Relaxed structures: I4/mcm CoSn2(101) on Fm-3m Cu(111)

3 cells of CoSn2(101) on 14 of Cu(111), with [11-1] along [10-1]; the film is strained by +2.0% and −3.3% in the plane and +1.2% along its normal. The learned potential PET-MAD placed the film on the substrate, for up to three pairs of terminations. DFT then relaxed up to 6 Å on each side of the interface, with the rest of the substrate held and the rest of the film rigid, and the same atoms of each slab alone.

The interface (18 Co, 84 Cu and 36 Sn atoms), relaxed in r2SCAN+rVV10:
138
Lattice="-5.0479 0 0 1.262 -15.3005 0 0 0 38.4" pbc="T T F"
Cu -2.523 -14.577 7.664
Cu 0.001 -14.577 7.664
Cu -3.785 -12.391 7.664
Cu -1.261 -12.391 7.664
Cu -2.523 -10.205 7.664
Cu 0.001 -10.205 7.664
Cu -3.785 -8.019 7.664
Cu -1.261 -8.019 7.664
Cu -2.523 -5.834 7.664
Cu 0.001 -5.834 7.664
Cu -3.785 -3.648 7.664
Cu -1.261 -3.648 7.664
Cu -2.523 -1.462 7.664
Cu 0.001 -1.462 7.664
Cu -3.786 -13.849 9.691
Cu -1.262 -13.849 9.691
Cu -2.524 -11.663 9.691
Cu 0 -11.663 9.691
Cu -3.786 -9.477 9.691
Cu -1.262 -9.477 9.691
Cu -2.524 -7.291 9.691
Cu 0 -7.291 9.691
Cu -3.786 -5.105 9.691
Cu -1.262 -5.105 9.691
Cu -2.524 -2.92 9.691
Cu 0 -2.92 9.691
Cu -3.786 -0.734 9.691
Cu -1.262 -0.734 9.691
Cu -3.781 -15.298 11.724
Cu -1.257 -15.298 11.724
Cu -2.519 -13.113 11.724
Cu 0.005 -13.113 11.724
Cu -3.781 -10.927 11.724
Cu -1.257 -10.927 11.724
Cu -2.519 -8.741 11.724
Cu 0.005 -8.741 11.724
Cu -3.781 -6.555 11.724
Cu -1.257 -6.555 11.724
Cu -2.519 -4.369 11.724
Cu 0.005 -4.369 11.724
Cu -3.781 -2.184 11.724
Cu -1.257 -2.184 11.724
Cu -3.782 -8.017 13.743
Cu -2.514 -14.564 13.803
Cu 0.007 -14.561 13.799
Cu -3.788 -12.387 13.801
Cu -1.256 -12.393 13.796
Cu -2.521 -10.22 13.778
Cu -0.006 -10.216 13.784
Cu -1.259 -8.032 13.752
Cu -2.522 -5.821 13.768
Cu 0.002 -5.822 13.767
Cu -3.786 -3.639 13.754
Cu -1.26 -3.629 13.753
Cu -2.52 -1.442 13.773
Cu 0.01 -1.439 13.777
Cu -3.785 -9.452 15.78
Cu -1.288 -9.504 15.849
Cu -2.514 -7.292 15.776
Cu 0.002 -7.298 15.767
Cu -3.786 -5.096 15.838
Cu -1.258 -5.058 15.808
Cu -2.552 -2.939 15.788
Cu 0.011 -2.926 15.799
Cu -1.257 -0.735 15.84
Cu -3.773 -13.853 15.883
Cu -1.24 -13.851 15.901
Cu -2.509 -11.693 15.869
Cu -0.02 -11.667 15.895
Cu -3.77 -0.735 15.867
Cu -1.202 -6.525 17.731
Cu -1.31 -2.312 17.742
Cu -3.775 -10.812 17.766
Cu -0.035 -8.733 17.814
Cu -3.806 -6.583 17.799
Cu -2.529 -8.682 17.911
Cu -3.79 -2.218 17.889
Cu -5.034 -0.042 17.921
Cu -2.483 -13.179 17.979
Cu 0.072 -13.09 17.999
Cu -2.51 -4.438 17.956
Cu 0.026 -4.396 17.961
Cu -2.506 -0.034 17.965
Cu -1.283 -10.886 18.067
Sn -3.482 -11.761 20.02
Sn -2.318 -6.648 19.978
Sn -0.933 -1.433 19.997
Co -1.148 -4.172 20.229
Co -3.6 -14.366 20.296
Sn -1.078 -13.831 20.344
Co -2.352 -9.372 20.308
Sn -3.654 -3.647 20.32
Sn 0.174 -8.798 20.392
Sn 0.099 -6.031 21.799
Sn -3.648 -0.924 21.842
Sn -1.129 -11.155 21.873
Co -2.468 -5.381 22.247
Co -3.71 -10.495 22.297
Co -1.184 -0.264 22.279
Sn -3.726 -13.232 22.642
Sn -2.46 -8.135 22.612
Sn -1.216 -3.029 22.584
Sn -1.255 -13.953 23.986
Sn 0.01 -8.845 23.974
Sn -3.787 -3.754 23.956
Co 0.017 -11.568 24.32
Co -3.77 -6.47 24.293
Co -2.507 -1.376 24.299
Sn -1.25 -5.807 24.621
Sn 0.013 -0.721 24.636
Sn -2.51 -10.907 24.65
Sn -3.837 -13.342 26.039
Sn -2.575 -8.242 26.039
Sn -1.313 -3.142 26.039
Co -1.302 -12.67 26.344
Co -0.04 -7.57 26.344
Co -3.826 -2.47 26.344
Sn -0.044 -10.299 26.741
Sn -3.83 -5.199 26.741
Sn -2.568 -0.099 26.741
Sn -2.614 -11.065 28.071
Sn -1.352 -5.965 28.071
Sn -0.09 -0.865 28.071
Co -2.634 -13.749 28.357
Co -1.372 -8.649 28.357
Co -0.11 -3.548 28.357
Sn -0.178 -13.075 28.843
Sn -3.963 -7.974 28.843
Sn -2.702 -2.874 28.843
Co 1.095 -14.935 30.269
Co -2.691 -9.835 30.269
Co -1.429 -4.734 30.269
Sn -0.207 -10.249 30.385
Sn -3.993 -5.149 30.385
Sn -2.731 -0.048 30.385
Sn -3.045 -12.442 30.831
Sn -1.783 -7.342 30.831
Sn -0.521 -2.242 30.831

The strained slab of I4/mcm CoSn2(101) alone (18 Co and 36 Sn atoms), relaxed in r2SCAN+rVV10:
54
Lattice="-5.0479 0 0 1.262 -15.3005 0 0 0 24" pbc="T T F"
Sn -3.289 -11.808 6.49
Sn -2.027 -6.707 6.49
Sn -0.765 -1.607 6.49
Co -3.604 -14.437 7.034
Sn -1.043 -13.998 6.964
Co -2.342 -9.337 7.034
Sn 0.219 -8.898 6.964
Co -1.08 -4.237 7.034
Sn -3.567 -3.798 6.964
Sn -1.104 -11.182 8.461
Sn 0.158 -6.082 8.462
Sn -3.628 -0.982 8.462
Co -3.697 -10.516 8.962
Co -2.435 -5.416 8.962
Co -1.173 -0.316 8.962
Sn -3.722 -13.209 9.238
Sn -2.46 -8.109 9.238
Sn -1.198 -3.008 9.238
Sn -1.251 -13.974 10.609
Sn 0.011 -8.874 10.609
Sn -3.775 -3.774 10.609
Co 0.024 -11.596 10.964
Co -3.762 -6.496 10.964
Co -2.5 -1.396 10.964
Sn -2.494 -10.931 11.278
Sn -1.232 -5.83 11.278
Sn 0.029 -0.73 11.278
Sn -3.83 -13.358 12.691
Sn -2.568 -8.258 12.691
Sn -1.306 -3.158 12.691
Co -1.295 -12.686 12.995
Co -0.033 -7.586 12.995
Co -3.819 -2.486 12.995
Sn -0.037 -10.315 13.392
Sn -3.823 -5.215 13.392
Sn -2.561 -0.114 13.392
Sn -2.607 -11.081 14.722
Sn -1.345 -5.98 14.722
Sn -0.083 -0.88 14.722
Co -2.627 -13.765 15.008
Co -1.365 -8.664 15.008
Co -0.103 -3.564 15.008
Sn -0.17 -13.09 15.495
Sn -3.956 -7.99 15.495
Sn -2.694 -2.89 15.495
Co 1.102 -14.95 16.92
Co -2.684 -9.85 16.92
Co -1.422 -4.75 16.92
Sn -0.2 -10.264 17.036
Sn -3.986 -5.164 17.036
Sn -2.724 -0.064 17.036
Sn -3.038 -12.458 17.482
Sn -1.776 -7.358 17.482
Sn -0.514 -2.257 17.482
